Relaxed structures from a DFT study of the aqueous cleavage of the Ge-Si bond of GeH(OH)2-SiH3 (a cluster model of SiGe) by water; 3 further explicit waters

They can include metastable forms and fragments. Learned potentials proposed many of the starting structures.

The reactants' complex (1 Ge, 14 H, 6 O and 1 Si atoms, singlet), relaxed in B3LYP-D4 in a continuum of water:
22
pbc="F F F"
O -1.128 -0.98 -0.185
Ge 0.007 -0.702 1.21
O 1.425 0.229 0.547
Si -1.237 0.595 2.792
O 0.437 2.66 -0.243
O 2.45 -1.018 -1.646
O -1.777 1.429 -1.284
O 0.167 -2.454 -2.095
H -0.715 -1.561 -0.876
H 0.632 -2.047 1.613
H 1.153 1.14 0.265
H -0.322 1.053 3.866
H -1.825 1.762 2.091
H -2.314 -0.246 3.369
H 0.927 3.069 -0.972
H -0.389 2.3 -0.656
H 3.234 -1.517 -1.373
H 2.142 -0.549 -0.828
H -2.61 1.715 -0.879
H -1.605 0.526 -0.91
H 1.052 -2.024 -1.974
H 0.296 -3.378 -1.834

The products' complex (1 Ge, 14 H, 6 O and 1 Si atoms, singlet), relaxed in B3LYP-D4 in a continuum of water:
22
pbc="F F F"
O -1.463 0.117 2.357
Ge 0.079 0.973 1.924
O -0.4 2.058 0.602
Si 2.666 0.763 -1.696
O -2.318 -1.286 0.182
O 0.251 -2.173 -0.244
O 1.274 -0.248 1.423
O -1.659 0.802 -1.474
H -1.357 -0.463 3.129
H 0.658 1.788 3.071
H -0.832 1.599 -0.165
H 3.477 -0.285 -1.031
H 2.588 1.965 -0.834
H 3.309 1.128 -2.984
H -3.158 -1.758 0.284
H -2.138 -0.827 1.04
H 0.478 -1.971 -1.164
H -0.712 -1.976 -0.172
H 0.915 -0.926 0.793
H 1.304 0.244 -1.966
H -1.978 0.003 -0.992
H -0.981 0.471 -2.083

An intermediate (1 Ge, 14 H, 6 O and 1 Si atoms, singlet), relaxed in B3LYP-D4 in a continuum of water:
22
pbc="F F F"
O 0.853 1.103 2.432
Ge 0.198 1.659 0.849
O -1.439 0.937 0.636
Si -0.053 0.669 -3.223
O -1.575 -1.491 -0.611
O 1.229 0.734 -0.274
O 0.846 -1.792 0.17
O 0.792 -1.618 2.721
H 0.57 1.659 3.177
H 0.194 3.176 0.703
H -2.163 1.477 0.991
H -1.081 -0.469 -3.23
H 0.623 0.312 -4.541
H -0.981 1.753 -3.759
H -1.493 -1.264 -1.556
H -1.674 -0.615 -0.163
H 0.841 -0.63 2.755
H 0.891 0.8 -1.257
H 1.127 -0.831 -0.032
H -0.137 -1.801 -0.146
H 1.599 -1.936 3.157
H 0.833 -1.833 1.2
